Relaxed crystal structures

NaLuS2 (R-3m), relaxed in r2SCAN:
{"group": "R-3m", "cell": {"a": 3.886, "c": 19.825}, "sites": [["Na", "3a", 0, 0, 0], ["Lu", "3b", 0, 0, 0.5], ["S", "6c", 0, 0, 0.2414]]}

Lu4(Te4O10)(SO4)4 (P-1), relaxed in r2SCAN:
{"group": "P-1", "cell": {"a": 5.336, "b": 8.216, "c": 13.218, "alpha": 88.82, "beta": 87.53, "gamma": 72.7}, "sites": [["Lu", "2i", 0.0946, 0.2312, 0.3798], ["Lu", "2i", 0.2349, 0.2247, 0.8739], ["Te", "2i", 0.4473, 0.5739, 0.365], ["Te", "2i", 0.458, 0.4451, 0.1169], ["S", "2i", 0.1126, 0.0845, 0.1265], ["S", "2i", 0.2693, 0.0764, 0.6211], ["O", "2i", 0.0479, 0.1901, 0.2191], ["O", "2i", 0.1078, 0.9813, 0.8938], ["O", "2i", 0.1278, 0.5889, 0.133], ["O", "2i", 0.1479, 0.1633, 0.7151], ["O", "2i", 0.1543, 0.1973, 0.0433], ["O", "2i", 0.1545, 0.9414, 0.596], ["O", "2i", 0.2165, 0.207, 0.5389], ["O", "2i", 0.254, 0.5647, 0.5754], ["O", "2i", 0.3091, 0.4013, 0.332], ["O", "2i", 0.3547, 0.9434, 0.1401], ["O", "2i", 0.3904, 0.4055, 0.9617], ["O", "2i", 0.409, 0.4182, 0.7718], ["O", "2i", 0.4451, 0.994, 0.3682]]}
